Relaxed structures from a DFT study of PF3 adsorbed on Rh(111) precovered with 2.0 CN per nm²

They can include metastable forms and reference structures, such as a clean host or a free molecule. Learned potentials proposed many of the starting structures, and made any amorphous part.

A slab (C2F3N2PRh64), relaxed in rev-vdW-DF2 with the first 32 atoms held:
72
Lattice="10.7803 0 0 -5.3901 9.336 0 0 0 22.5" pbc="T T F"
Rh 0 1.556 6
Rh 2.695 1.556 6
Rh 5.39 1.556 6
Rh 8.085 1.556 6
Rh -1.347 3.89 6
Rh 1.347 3.89 6
Rh 4.043 3.89 6
Rh 6.738 3.89 6
Rh -2.695 6.224 6
Rh 0 6.224 6
Rh 2.695 6.224 6
Rh 5.39 6.224 6
Rh -4.043 8.558 6
Rh -1.348 8.558 6
Rh 1.348 8.558 6
Rh 4.043 8.558 6
Rh 1.347 0.778 8.2
Rh 4.043 0.778 8.2
Rh 6.738 0.778 8.2
Rh 9.433 0.778 8.2
Rh 0 3.112 8.2
Rh 2.695 3.112 8.2
Rh 5.39 3.112 8.2
Rh 8.085 3.112 8.2
Rh -1.347 5.446 8.2
Rh 1.347 5.446 8.2
Rh 4.043 5.446 8.2
Rh 6.738 5.446 8.2
Rh -2.695 7.78 8.2
Rh 0 7.78 8.2
Rh 2.695 7.78 8.2
Rh 5.39 7.78 8.2
Rh 2.693 0.005 10.374
Rh 5.382 0.007 10.354
Rh 10.774 0.002 10.354
Rh 1.338 2.326 10.379
Rh 4.027 2.343 10.381
Rh 6.717 2.328 10.382
Rh 9.418 2.331 10.361
Rh -0.001 4.68 10.355
Rh 2.692 4.674 10.376
Rh 5.372 4.676 10.372
Rh 8.068 4.676 10.363
Rh -1.358 7.026 10.383
Rh 1.35 7.007 10.367
Rh 4.035 7.021 10.382
Rh 6.729 7.007 10.368
Rh 2.689 9.335 10.374
Rh 2.665 1.588 12.514
Rh 8.069 1.599 12.521
Rh -1.36 3.913 12.517
Rh 1.313 3.905 12.522
Rh 6.745 3.905 12.522
Rh -2.698 6.216 12.533
Rh -0.008 6.2 12.52
Rh 2.676 6.234 12.529
Rh 5.395 6.212 12.518
Rh -0.022 1.606 12.576
Rh 5.385 1.588 12.575
Rh -4.009 8.522 12.603
Rh -1.371 8.542 12.582
Rh 1.38 8.526 12.598
Rh 4.019 8.549 12.579
Rh 4.029 3.913 12.703
C -5.156 9.234 13.982
C 0.231 9.212 13.986
N 4.68 0.464 14.51
N 10.047 0.453 14.496
P 3.991 3.958 14.847
F 2.973 3.043 15.618
F 5.292 3.585 15.646
F 3.665 5.315 15.579

A slab (C2F3N2PRh64), relaxed in rev-vdW-DF2 with the first 32 atoms held:
72
Lattice="10.7803 0 0 -5.3901 9.336 0 0 0 22.5" pbc="T T F"
Rh 0 1.556 6
Rh 2.695 1.556 6
Rh 5.39 1.556 6
Rh 8.085 1.556 6
Rh -1.347 3.89 6
Rh 1.347 3.89 6
Rh 4.043 3.89 6
Rh 6.738 3.89 6
Rh -2.695 6.224 6
Rh 0 6.224 6
Rh 2.695 6.224 6
Rh 5.39 6.224 6
Rh -4.043 8.558 6
Rh -1.348 8.558 6
Rh 1.348 8.558 6
Rh 4.043 8.558 6
Rh 1.347 0.778 8.2
Rh 4.043 0.778 8.2
Rh 6.738 0.778 8.2
Rh 9.433 0.778 8.2
Rh 0 3.112 8.2
Rh 2.695 3.112 8.2
Rh 5.39 3.112 8.2
Rh 8.085 3.112 8.2
Rh -1.347 5.446 8.2
Rh 1.347 5.446 8.2
Rh 4.043 5.446 8.2
Rh 6.738 5.446 8.2
Rh -2.695 7.78 8.2
Rh 0 7.78 8.2
Rh 2.695 7.78 8.2
Rh 5.39 7.78 8.2
Rh 2.693 0.008 10.359
Rh 5.382 0.009 10.357
Rh 8.075 0.012 10.362
Rh 10.768 0.004 10.357
Rh 1.344 2.345 10.356
Rh 4.054 2.342 10.398
Rh 6.734 2.342 10.369
Rh 9.425 2.339 10.379
Rh -0.007 4.669 10.363
Rh 2.69 4.667 10.378
Rh 5.383 4.66 10.379
Rh 8.074 4.665 10.373
Rh -1.355 7.003 10.356
Rh 1.336 7.006 10.415
Rh 4.035 7.006 10.362
Rh 6.74 6.989 10.384
Rh 0 1.553 12.52
Rh 2.654 1.56 12.518
Rh 1.348 3.885 12.534
Rh 6.712 3.915 12.535
Rh 2.678 6.246 12.527
Rh 5.375 6.242 12.524
Rh 4.058 8.543 12.531
Rh -4.074 8.581 12.522
Rh -1.405 8.589 12.529
Rh 5.322 1.551 12.574
Rh 8.148 1.58 12.591
Rh -1.341 3.822 12.591
Rh -2.749 6.292 12.585
Rh 0.006 6.27 12.577
Rh 1.313 8.528 12.573
Rh 4.023 3.909 12.706
C 6.968 0.915 13.968
C -1.372 5.181 13.96
N 6.008 0.364 14.491
N -1.374 6.298 14.467
P 4.003 3.906 14.847
F 3.29 2.729 15.611
F 5.376 3.873 15.618
F 3.343 5.106 15.624

A slab (C2F3N2PRh64), relaxed in rev-vdW-DF2 with the first 32 atoms held:
72
Lattice="10.7803 0 0 -5.3901 9.336 0 0 0 22.5" pbc="T T F"
Rh 0 1.556 6
Rh 2.695 1.556 6
Rh 5.39 1.556 6
Rh 8.085 1.556 6
Rh -1.347 3.89 6
Rh 1.347 3.89 6
Rh 4.043 3.89 6
Rh 6.738 3.89 6
Rh -2.695 6.224 6
Rh 0 6.224 6
Rh 2.695 6.224 6
Rh 5.39 6.224 6
Rh -4.043 8.558 6
Rh -1.348 8.558 6
Rh 1.348 8.558 6
Rh 4.043 8.558 6
Rh 1.347 0.778 8.2
Rh 4.043 0.778 8.2
Rh 6.738 0.778 8.2
Rh 9.433 0.778 8.2
Rh 0 3.112 8.2
Rh 2.695 3.112 8.2
Rh 5.39 3.112 8.2
Rh 8.085 3.112 8.2
Rh -1.347 5.446 8.2
Rh 1.347 5.446 8.2
Rh 4.043 5.446 8.2
Rh 6.738 5.446 8.2
Rh -2.695 7.78 8.2
Rh 0 7.78 8.2
Rh 2.695 7.78 8.2
Rh 5.39 7.78 8.2
Rh -0.007 0.022 10.383
Rh 2.696 0.003 10.367
Rh 5.385 0.006 10.354
Rh 8.075 0 10.362
Rh -1.346 2.343 10.364
Rh 1.344 2.342 10.352
Rh 4.036 2.343 10.377
Rh 6.731 2.347 10.378
Rh -0.004 4.68 10.385
Rh 2.674 4.668 10.383
Rh 5.369 4.673 10.358
Rh 8.084 4.659 10.373
Rh -1.353 7.001 10.371
Rh 1.336 6.995 10.371
Rh 4.026 7.003 10.359
Rh 6.731 7.006 10.368
Rh 5.404 1.533 12.524
Rh 8.08 1.531 12.528
Rh -1.372 3.902 12.522
Rh -2.703 6.238 12.514
Rh 2.67 6.257 12.52
Rh -4.054 8.541 12.52
Rh -1.361 8.569 12.524
Rh 1.346 8.575 12.519
Rh 4.03 8.563 12.528
Rh -0.036 1.54 12.581
Rh 2.746 1.524 12.596
Rh 1.341 3.922 12.576
Rh 4.024 3.899 12.585
Rh 6.782 3.854 12.58
Rh 5.372 6.277 12.593
Rh -0.017 6.251 12.707
C 5.351 4.751 13.936
C 1.569 2.192 13.974
N 0.633 2.786 14.501
N 6.115 4.206 14.72
P -0.053 6.291 14.852
F -1.062 5.366 15.617
F 1.255 5.923 15.643
F -0.384 7.644 15.589

A slab (C2F3N2PRh64), relaxed in rev-vdW-DF2 with the first 32 atoms held:
72
Lattice="10.7803 0 0 -5.3901 9.336 0 0 0 22.5" pbc="T T F"
Rh 0 1.556 6
Rh 2.695 1.556 6
Rh 5.39 1.556 6
Rh 8.085 1.556 6
Rh -1.347 3.89 6
Rh 1.347 3.89 6
Rh 4.043 3.89 6
Rh 6.738 3.89 6
Rh -2.695 6.224 6
Rh 0 6.224 6
Rh 2.695 6.224 6
Rh 5.39 6.224 6
Rh -4.043 8.558 6
Rh -1.348 8.558 6
Rh 1.348 8.558 6
Rh 4.043 8.558 6
Rh 1.347 0.778 8.2
Rh 4.043 0.778 8.2
Rh 6.738 0.778 8.2
Rh 9.433 0.778 8.2
Rh 0 3.112 8.2
Rh 2.695 3.112 8.2
Rh 5.39 3.112 8.2
Rh 8.085 3.112 8.2
Rh -1.347 5.446 8.2
Rh 1.347 5.446 8.2
Rh 4.043 5.446 8.2
Rh 6.738 5.446 8.2
Rh -2.695 7.78 8.2
Rh 0 7.78 8.2
Rh 2.695 7.78 8.2
Rh 5.39 7.78 8.2
Rh 2.687 0.002 10.362
Rh 5.385 0.004 10.354
Rh 10.773 0.008 10.364
Rh -1.347 2.34 10.367
Rh 1.333 2.339 10.376
Rh 4.037 2.344 10.367
Rh 6.753 2.345 10.403
Rh -2.695 4.667 10.364
Rh -0.005 4.678 10.382
Rh 2.69 4.667 10.363
Rh 5.381 4.668 10.351
Rh -1.353 6.993 10.374
Rh 1.342 6.992 10.37
Rh 4.052 7.013 10.413
Rh 6.734 7.005 10.369
Rh 2.689 9.335 10.357
Rh 5.362 1.533 12.52
Rh 2.69 1.554 12.525
Rh -1.36 3.902 12.528
Rh 1.341 3.883 12.528
Rh -2.696 6.239 12.521
Rh 2.668 6.228 12.518
Rh -4.022 8.552 12.532
Rh -1.372 8.578 12.517
Rh 1.296 8.554 12.519
Rh 8.01 1.548 12.586
Rh 0.067 1.589 12.597
Rh 3.982 3.867 12.61
Rh 6.758 3.875 12.581
Rh 5.381 6.261 12.573
Rh 3.992 8.52 12.582
Rh -0.014 6.222 12.708
C 9.657 0.928 13.963
C 5.172 4.552 13.974
N 8.694 0.372 14.48
N 6.136 5.098 14.504
P -0.03 6.244 14.848
F -0.686 5.038 15.617
F 1.338 6.286 15.625
F -0.755 7.415 15.61

A slab (C2F3N2PRh64), relaxed in rev-vdW-DF2 with the first 32 atoms held:
72
Lattice="10.7803 0 0 -5.3901 9.336 0 0 0 22.5" pbc="T T F"
Rh 0 1.556 6
Rh 2.695 1.556 6
Rh 5.39 1.556 6
Rh 8.085 1.556 6
Rh -1.347 3.89 6
Rh 1.347 3.89 6
Rh 4.043 3.89 6
Rh 6.738 3.89 6
Rh -2.695 6.224 6
Rh 0 6.224 6
Rh 2.695 6.224 6
Rh 5.39 6.224 6
Rh -4.043 8.558 6
Rh -1.348 8.558 6
Rh 1.348 8.558 6
Rh 4.043 8.558 6
Rh 1.347 0.778 8.2
Rh 4.043 0.778 8.2
Rh 6.738 0.778 8.2
Rh 9.433 0.778 8.2
Rh 0 3.112 8.2
Rh 2.695 3.112 8.2
Rh 5.39 3.112 8.2
Rh 8.085 3.112 8.2
Rh -1.347 5.446 8.2
Rh 1.347 5.446 8.2
Rh 4.043 5.446 8.2
Rh 6.738 5.446 8.2
Rh -2.695 7.78 8.2
Rh 0 7.78 8.2
Rh 2.695 7.78 8.2
Rh 5.39 7.78 8.2
Rh 2.685 0.015 10.366
Rh 5.386 0.004 10.357
Rh 8.081 0 10.37
Rh 10.767 0.004 10.381
Rh 1.349 2.34 10.384
Rh 4.038 2.338 10.376
Rh 6.718 2.328 10.385
Rh 9.418 2.327 10.354
Rh -0.003 4.679 10.363
Rh 2.69 4.674 10.358
Rh 5.379 4.672 10.369
Rh 8.072 4.673 10.364
Rh -1.349 7.021 10.383
Rh 1.35 7.008 10.375
Rh 4.026 7.005 10.383
Rh 6.718 7.005 10.353
Rh 2.672 1.565 12.515
Rh 8.081 1.588 12.514
Rh -1.371 3.892 12.521
Rh 6.742 3.902 12.533
Rh -2.714 6.231 12.523
Rh -0.048 6.219 12.521
Rh 5.411 6.219 12.514
Rh -0.023 1.58 12.59
Rh 5.388 1.587 12.579
Rh 1.292 3.883 12.578
Rh 4.087 3.884 12.605
Rh 2.691 6.255 12.581
Rh -4.052 8.55 12.591
Rh -1.395 8.544 12.576
Rh 1.388 8.545 12.606
Rh 4.035 8.561 12.595
C 2.892 4.525 13.98
C 0.205 9.193 13.986
P -0.006 0.01 14.453
N 4.624 0.427 14.477
N 1.924 5.086 14.489
F 1.176 0.703 15.285
F 9.599 0.692 15.306
F 5.394 7.991 15.312
